Relaxed structures from a DFT study of the midpoint of the slip by 1/6[11-2] on (111) in a random fcc Ag0.75Zn0.25 alloy

They can include metastable forms and reference structures, such as a clean host or a free molecule. Learned potentials proposed many of the starting structures, and made any amorphous part.

The alloy (54 Ag and 18 Zn atoms), relaxed in r2SCAN with the slip held at 50% of its length:
72
Lattice="8.572 -4.9491 0 0 9.8981 0 0.7143 0.4124 14.069" pbc="T T T"
Ag 8.539 -1.715 1.13
Ag 2.82 3.123 1.106
Ag 5.679 3.247 1.111
Ag 4.279 5.742 1.136
Ag 7.106 5.761 1.11
Zn 5.746 -1.678 1.176
Ag 2.999 -1.558 1.209
Ag 1.438 5.778 1.192
Ag 0.069 8.273 1.162
Zn 1.394 0.789 1.251
Zn 4.377 0.798 1.297
Ag 7.166 0.857 1.256
Ag 8.614 -3.344 3.541
Ag 7.062 -0.787 3.503
Ag 2.961 1.574 3.521
Zn 8.592 1.616 3.506
Zn 5.729 1.665 3.526
Ag 1.407 4.081 3.495
Ag 4.312 4.068 3.496
Ag 7.169 4.073 3.47
Ag 2.837 6.566 3.534
Ag 5.697 6.634 3.455
Ag 1.453 9.039 3.54
Zn 4.278 -0.858 3.562
Ag 7.161 -2.475 5.846
Ag 8.554 -0.016 5.818
Ag 5.587 0.07 5.839
Zn 1.398 2.479 5.825
Zn 4.265 2.485 5.838
Ag 7.119 2.466 5.776
Ag 5.742 4.953 5.814
Ag 1.391 7.421 5.849
Ag 4.25 7.451 5.84
Ag 2.736 0.116 5.944
Ag 2.867 4.814 5.871
Zn 8.538 4.964 5.853
Ag 5.6 3.213 8.129
Ag 8.66 -1.699 8.185
Ag 5.704 -1.617 8.216
Zn 4.283 0.834 8.221
Ag 7.127 0.806 8.19
Zn 1.377 0.853 8.207
Zn 2.853 3.258 8.177
Ag 8.547 3.375 8.154
Ag 1.439 5.769 8.167
Ag 4.26 5.779 8.175
Ag 7.102 5.763 8.185
Ag 2.818 8.372 8.238
Zn 7.135 4.061 10.389
Zn 5.672 6.646 10.423
Ag 8.45 -3.399 10.546
Ag 2.781 1.616 10.453
Ag 8.615 1.704 10.473
Ag 1.496 4.109 10.512
Ag 4.387 4.147 10.533
Ag 2.907 6.641 10.526
Zn 1.379 9.069 10.536
Ag 7.165 -0.851 10.622
Ag 4.257 -0.771 10.574
Ag 5.727 1.663 10.604
Ag 6.458 5.36 12.686
Ag 7.875 2.939 12.848
Ag 5.096 -2.075 12.883
Zn 7.87 -2.058 12.946
Ag 0.824 0.519 12.924
Zn 2.12 2.923 12.872
Zn 5.051 2.931 12.922
Ag 0.698 5.336 12.898
Ag 3.545 5.288 12.925
Ag 2.213 7.914 12.892
Ag 3.633 0.64 13.035
Ag 6.428 0.43 13.066

The alloy (54 Ag and 18 Zn atoms), relaxed in r2SCAN with the slip held at 50% of its length:
72
Lattice="8.5719 -4.949 0 0 9.8979 0 -0.7143 0.4124 14.0679" pbc="T T T"
Ag 2.203 -1.193 1.17
Ag 7.89 -1.24 1.297
Zn 3.585 1.228 1.335
Ag 0.751 1.252 1.331
Ag 6.383 1.29 1.349
Zn 2.162 3.69 1.325
Ag 3.576 6.019 1.256
Ag 6.431 6.148 1.332
Ag 0.736 6.197 1.27
Ag 4.998 -1.231 1.358
Zn 5.042 3.685 1.385
Ag 7.895 3.712 1.385
Zn 3.561 -0.449 3.607
Ag 2.173 2.019 3.606
Zn 7.874 1.991 3.623
Ag 0.725 4.519 3.625
Ag 3.595 4.484 3.636
Ag 4.976 6.983 3.645
Ag 2.109 7.082 3.602
Zn 0.741 9.462 3.596
Ag 7.899 -2.973 3.725
Ag 6.406 -0.443 3.67
Ag 4.982 1.982 3.715
Ag 6.5 4.453 3.7
Ag 2.142 0.393 5.883
Ag 7.81 0.426 5.94
Zn 0.719 2.915 5.94
Ag 0.639 7.893 5.911
Zn 7.868 -4.527 6.016
Ag 6.482 -2.095 6.005
Zn 4.971 0.365 5.977
Ag 6.384 2.875 6.017
Ag 2.11 5.327 5.986
Ag 5.017 5.33 6.009
Ag 3.574 7.832 5.962
Ag 3.524 2.842 6.138
Ag 0.8 1.309 8.21
Ag 2.122 -1.206 8.326
Ag 4.978 -1.217 8.284
Ag 7.92 -1.224 8.297
Zn 3.582 1.219 8.333
Ag 6.334 1.271 8.3
Ag 7.816 3.789 8.337
Ag 0.67 6.228 8.292
Ag 6.404 6.174 8.334
Zn 2.155 3.722 8.358
Zn 4.974 3.739 8.367
Ag 3.528 6.098 8.357
Ag 7.865 -2.943 10.632
Zn 0.73 -0.373 10.608
Ag 3.558 -0.353 10.641
Ag 6.453 -0.384 10.629
Ag 2.149 2.071 10.637
Ag 4.986 2.21 10.63
Ag 0.797 4.545 10.621
Ag 7.861 2.194 10.659
Zn 3.569 4.563 10.703
Zn 6.383 4.601 10.679
Ag 2.114 7.046 10.695
Ag 4.971 7.003 10.666
Ag -0.598 0.35 12.933
Zn 2.169 0.453 12.922
Ag 7.9 0.452 12.926
Ag 6.42 -2.086 12.98
Ag 4.99 0.417 12.975
Ag 0.732 2.935 13.027
Ag 6.465 2.913 13.001
Ag 4.932 5.329 12.998
Zn 2.117 5.356 12.95
Zn 0.72 7.823 12.964
Ag 3.471 7.871 13.019
Ag 3.544 2.877 13.106

The alloy (54 Ag and 18 Zn atoms), relaxed in r2SCAN with the slip held at 50% of its length:
72
Lattice="8.5719 -4.949 0 0 9.8979 0 0 -0.8248 14.0691" pbc="T T T"
Ag 1.539 0.891 1.143
Ag 7.163 -4.19 1.157
Ag 8.55 -1.662 1.216
Zn 2.817 3.292 1.216
Zn 5.781 3.3 1.203
Ag 4.272 5.58 1.186
Ag 1.437 5.74 1.219
Ag 0.084 8.268 1.239
Ag 5.677 -1.691 1.328
Zn 4.333 0.869 1.257
Ag 7.106 0.871 1.341
Ag 2.894 -1.609 1.396
Ag 4.303 3.273 3.496
Ag 0.047 0.73 3.621
Ag 2.875 0.726 3.584
Ag 7.179 3.191 3.6
Ag 1.458 3.292 3.588
Zn 0.024 5.715 3.635
Ag 5.719 5.785 3.59
Ag 2.833 5.872 3.635
Zn 4.321 -1.706 3.729
Ag 7.153 -1.652 3.671
Ag 5.665 0.719 3.731
Zn 1.39 8.215 3.661
Ag 2.862 -0.844 5.911
Ag 8.532 -0.805 5.946
Zn 1.422 1.67 5.881
Ag 5.713 4.087 5.932
Ag 1.364 6.654 5.937
Zn 0 9.083 5.948
Ag 7.209 -3.34 5.961
Zn 5.693 -0.862 6.011
Ag 7.1 1.653 5.99
Ag 2.82 4.081 5.962
Ag 4.304 6.579 5.985
Ag 4.223 1.619 6.094
Ag 1.494 0.078 8.183
Ag 5.709 -2.444 8.283
Zn 4.296 -0.015 8.328
Ag 7.059 0.053 8.298
Ag 0.05 2.495 8.279
Zn 2.858 2.48 8.325
Zn 5.675 2.488 8.333
Ag 8.54 2.551 8.325
Ag 4.243 4.843 8.341
Ag 7.108 4.923 8.267
Ag 1.396 4.992 8.3
Ag 2.856 7.46 8.342
Ag 8.555 -4.174 10.584
Ag 7.169 -1.587 10.646
Ag 2.856 0.808 10.603
Ag 5.701 0.969 10.639
Ag 1.504 3.308 10.606
Zn 7.104 3.348 10.607
Ag 5.69 5.781 10.618
Zn 1.457 8.283 10.581
Ag 4.285 -1.596 10.672
Zn 4.262 3.309 10.666
Ag 2.837 5.807 10.712
Ag 0.016 5.923 10.678
Ag 1.431 1.696 12.939
Zn 2.84 4.13 12.938
Ag 5.701 4.088 12.873
Ag 0.124 9.005 12.855
Ag 7.124 -3.288 12.954
Zn 2.88 -0.85 12.962
Ag 5.665 -0.809 13.047
Ag 7.153 1.673 13.024
Ag 0.034 4.194 12.953
Zn 1.469 6.6 13.045
Ag 4.23 1.656 13.067
Ag 4.211 6.593 13.05

The alloy (54 Ag and 18 Zn atoms), relaxed in r2SCAN with the slip held at 50% of its length:
72
Lattice="8.5719 -4.949 0 0 9.8979 0 0.7143 0.4124 14.0763" pbc="T T T"
Ag 7.144 5.698 1.125
Ag 2.911 -1.566 1.221
Ag 1.501 0.854 1.163
Zn 5.706 3.264 1.223
Ag 4.282 5.634 1.159
Ag 1.476 5.74 1.174
Ag 0.085 8.223 1.215
Ag 8.558 -1.669 1.259
Ag 5.713 -1.633 1.261
Zn 4.333 0.858 1.274
Ag 7.106 0.874 1.306
Zn 2.838 3.28 1.271
Ag 7.156 4.018 3.449
Zn 4.29 -0.846 3.518
Ag 2.859 1.568 3.511
Zn 8.623 1.624 3.494
Ag 5.705 6.576 3.494
Ag 2.837 6.671 3.538
Zn 1.414 9.057 3.535
Ag 8.576 -3.429 3.574
Ag 1.473 4.091 3.562
Ag 4.316 4.064 3.557
Ag 7.154 -0.815 3.665
Ag 5.709 1.579 3.728
Ag 5.004 -2.069 5.892
Ag 3.641 0.414 5.9
Zn 2.147 2.88 5.908
Ag 7.794 2.861 5.897
Ag 6.44 5.324 5.909
Ag 0.615 5.376 5.882
Ag 2.083 7.924 5.929
Ag 7.942 -2.125 5.975
Zn 0.745 0.409 5.953
Ag 3.481 5.318 5.956
Zn 6.41 0.379 6.059
Ag 4.94 2.884 6.165
Ag 2.22 1.305 8.185
Ag 7.835 -3.744 8.26
Ag 3.566 -1.211 8.308
Ag 6.414 -1.22 8.259
Zn 5.012 1.228 8.349
Ag 7.772 1.295 8.28
Ag 0.77 3.739 8.269
Zn 6.41 3.745 8.334
Ag 4.96 6.093 8.289
Ag 2.098 6.226 8.279
Ag 0.662 8.72 8.29
Zn 3.564 3.727 8.362
Ag 6.414 -2.89 10.591
Zn 2.165 -0.389 10.557
Ag 4.991 -0.357 10.64
Ag 7.878 -0.352 10.628
Ag 0.708 2.016 10.578
Ag 3.568 2.054 10.62
Ag 6.415 2.217 10.629
Ag 2.206 4.548 10.618
Zn 4.975 4.553 10.645
Zn 7.835 4.584 10.597
Ag 3.553 7.036 10.675
Ag 0.728 7.156 10.666
Ag 0.84 0.345 12.85
Ag 7.854 -2.057 12.946
Zn 3.587 0.406 12.922
Ag 6.413 5.317 12.853
Zn 3.566 5.362 12.929
Ag 4.955 -2.077 12.986
Ag 6.369 0.442 13.005
Ag 2.142 2.937 12.975
Ag 7.86 2.917 13.014
Ag 0.733 5.425 12.955
Zn 2.182 7.828 12.998
Ag 4.932 2.895 13.082

The alloy (54 Ag and 18 Zn atoms), relaxed in r2SCAN with the slip held at 50% of its length:
72
Lattice="8.5719 -4.949 0 0 9.8979 0 -0.7143 0.4124 14.0655" pbc="T T T"
Ag 1.479 5.751 1.142
Ag 2.892 -1.561 1.225
Zn 4.318 0.846 1.232
Ag 1.503 0.862 1.166
Ag 7.123 0.852 1.239
Ag -0.006 3.284 1.217
Zn 5.742 3.276 1.245
Ag 4.29 5.634 1.166
Ag 7.148 5.708 1.161
Ag 0.061 8.222 1.238
Ag 5.686 -1.655 1.26
Zn 2.843 3.287 1.255
Ag 2.88 1.577 3.527
Ag 7.198 4.048 3.535
Ag 1.444 4.111 3.513
Ag 4.304 4.07 3.543
Zn 0.042 6.539 3.49
Ag 2.838 6.646 3.516
Ag 5.708 6.56 3.545
Zn 1.443 9.061 3.518
Ag 7.111 -0.852 3.578
Zn 4.273 -0.847 3.573
Ag 0.038 1.566 3.574
Ag 5.689 1.577 3.567
Zn 5.696 -0.047 5.847
Ag 7.148 2.431 5.822
Zn 1.439 2.53 5.784
Ag -0.043 4.943 5.829
Ag 1.377 7.488 5.807
Zn -0.03 9.882 5.834
Ag 4.283 -2.457 5.859
Ag 7.204 -2.532 5.912
Ag 2.798 0.045 5.901
Ag 2.805 4.916 5.909
Ag 5.72 4.893 5.931
Ag 4.273 2.431 6.042
Ag 0.808 1.3 8.082
Ag 4.988 -1.194 8.231
Ag 6.319 1.296 8.212
Ag 7.826 3.787 8.229
Ag 0.691 6.2 8.245
Ag 2.134 -1.231 8.321
Ag 7.885 -1.215 8.302
Zn 2.16 3.695 8.276
Zn 4.976 3.75 8.347
Ag 3.543 6.101 8.323
Ag 6.386 6.184 8.316
Zn 3.567 1.229 8.358
Zn 0.725 -0.385 10.544
Ag 4.979 -2.866 10.613
Ag 7.867 -2.937 10.583
Ag 3.55 -0.365 10.632
Ag 6.441 -0.346 10.608
Ag 2.141 2.056 10.573
Ag 4.988 2.206 10.607
Ag 7.864 2.203 10.598
Ag 0.793 4.546 10.591
Zn 3.56 4.554 10.634
Zn 6.418 4.582 10.595
Ag 2.11 7.032 10.68
Ag 6.425 -2.053 12.944
Ag -0.594 0.347 12.856
Zn 2.149 0.413 12.905
Ag 7.886 0.474 12.905
Ag 0.729 2.931 12.946
Ag 4.994 5.324 12.861
Zn 2.144 5.358 12.911
Ag 4.931 0.43 12.98
Ag 6.441 2.915 12.976
Zn 0.733 7.831 12.981
Ag 3.506 7.816 12.986
Ag 3.52 2.903 13.065

The alloy (54 Ag and 18 Zn atoms), relaxed in r2SCAN with the slip held at 50% of its length:
72
Lattice="8.5719 -4.949 0 0 9.8979 0 0 -0.8248 14.0767" pbc="T T T"
Ag 1.507 0.864 1.136
Ag 4.273 5.634 1.142
Ag 7.144 5.701 1.141
Ag 1.467 5.751 1.127
Ag 5.697 -1.658 1.212
Ag 8.567 -1.671 1.182
Ag 2.898 -1.563 1.197
Zn 4.336 0.849 1.222
Ag 7.122 0.856 1.237
Zn 2.833 3.288 1.233
Zn 5.745 3.277 1.24
Ag 0.063 8.228 1.225
Ag 5.699 -3.333 3.49
Zn 4.297 -0.852 3.515
Zn 1.432 -0.846 3.501
Ag 7.112 -0.847 3.543
Ag 0.042 1.552 3.549
Ag 2.886 1.59 3.485
Ag 7.215 4.033 3.546
Ag 1.43 4.104 3.498
Ag 4.301 4.07 3.509
Zn 0.033 6.546 3.498
Ag 2.815 6.658 3.505
Ag 5.707 1.587 3.604
Ag 4.292 -2.473 5.828
Ag 7.199 -2.506 5.84
Ag 2.857 -0.033 5.772
Ag 8.521 0.029 5.808
Zn 1.431 2.502 5.782
Ag 1.353 7.48 5.839
Zn 0.015 -0.008 5.875
Zn 5.689 -0.042 5.867
Ag 7.105 2.49 5.926
Ag 2.817 4.906 5.859
Ag 5.722 4.912 5.854
Ag 4.24 2.421 6.028
Ag 1.511 0.945 8.048
Ag 7.143 -4.133 8.132
Ag 2.818 -1.602 8.247
Ag 5.686 -1.637 8.16
Zn 4.281 0.777 8.208
Ag 7.042 0.839 8.175
Ag 0.045 3.323 8.15
Zn 2.897 3.338 8.236
Ag 4.26 5.727 8.178
Ag 1.407 5.788 8.184
Zn 5.67 3.307 8.305
Ag 8.523 3.333 8.345
Ag 0.02 0.768 10.52
Ag 1.508 3.313 10.541
Ag 4.288 -1.634 10.64
Ag 7.169 -1.57 10.579
Ag 2.861 0.784 10.57
Ag 5.672 0.965 10.612
Ag 8.557 1.018 10.612
Zn 4.259 3.337 10.613
Zn 7.073 3.36 10.628
Ag 2.827 5.803 10.644
Ag 5.722 5.775 10.568
Zn 1.481 8.258 10.627
Ag 0.111 9.018 12.849
Ag 7.148 -3.299 12.905
Zn 2.877 -0.823 12.92
Ag 1.444 1.693 12.911
Zn 2.84 4.119 12.885
Ag 5.693 4.091 12.861
Ag 0.033 4.187 12.886
Ag 5.661 -0.808 12.972
Ag 7.144 1.681 12.99
Zn 1.452 6.596 12.978
Ag 4.226 6.566 12.962
Ag 4.233 1.667 13.064

The alloy (54 Ag and 18 Zn atoms), relaxed in r2SCAN with the slip held at 50% of its length:
72
Lattice="8.5719 -4.949 0 0 9.8979 0 0.7143 0.4124 14.0761" pbc="T T T"
Ag 4.29 5.647 1.118
Ag 1.464 5.742 1.118
Ag 7.157 5.712 1.14
Ag 5.684 -1.655 1.185
Ag 8.565 -1.668 1.188
Ag 2.887 -1.581 1.178
Ag 1.514 0.858 1.16
Zn 4.333 0.851 1.212
Ag 7.111 0.856 1.177
Zn 2.848 3.286 1.239
Zn 5.758 3.289 1.216
Ag 8.614 3.27 1.192
Zn 4.283 -0.853 3.504
Ag 7.104 -0.842 3.524
Ag 2.89 1.594 3.491
Zn 8.592 1.592 3.472
Ag 7.217 4.041 3.52
Ag 1.433 4.098 3.506
Ag 4.312 4.076 3.494
Ag 2.824 6.644 3.487
Ag 5.702 6.573 3.485
Zn 1.433 9.045 3.479
Ag 8.616 -3.393 3.554
Ag 5.706 1.585 3.554
Ag 7.197 -2.504 5.842
Ag 2.854 -0.027 5.778
Zn 5.672 -0.031 5.838
Ag 8.516 0.023 5.801
Zn 1.432 2.493 5.806
Ag 4.289 7.414 5.831
Ag 1.365 7.473 5.787
Ag 7.101 2.474 5.858
Ag 2.824 4.902 5.864
Ag 5.73 4.919 5.854
Zn 8.593 4.963 5.852
Ag 4.24 2.426 6.001
Ag 5.694 -1.618 8.136
Ag 8.623 -1.634 8.147
Ag 1.518 0.897 8.098
Ag 7.032 0.868 8.145
Zn 4.286 0.815 8.218
Zn 2.868 3.299 8.235
Zn 5.678 3.329 8.225
Ag 8.544 3.377 8.169
Ag 4.236 5.677 8.234
Ag 1.398 5.813 8.161
Ag 7.126 5.76 8.16
Ag 2.852 8.27 8.234
Ag 8.558 -3.379 10.494
Ag 7.184 -0.779 10.501
Ag 4.305 -0.724 10.54
Ag 2.85 1.645 10.536
Ag 8.553 1.744 10.467
Ag 5.701 1.838 10.517
Ag 1.49 4.124 10.462
Zn 7.128 4.165 10.467
Ag 5.7 6.602 10.479
Zn 1.422 9.064 10.47
Zn 4.276 4.172 10.61
Ag 2.84 6.656 10.673
Ag 6.465 5.337 12.844
Ag 7.853 -2.072 12.907
Ag 0.896 0.367 12.855
Zn 3.621 0.436 12.942
Ag 6.329 0.405 12.919
Ag 2.171 2.947 12.944
Ag 7.854 2.92 12.898
Zn 3.564 5.344 12.928
Ag 0.716 5.407 12.864
Ag 4.884 7.782 12.906
Zn 2.121 7.84 12.978
Ag 4.96 2.926 13.057
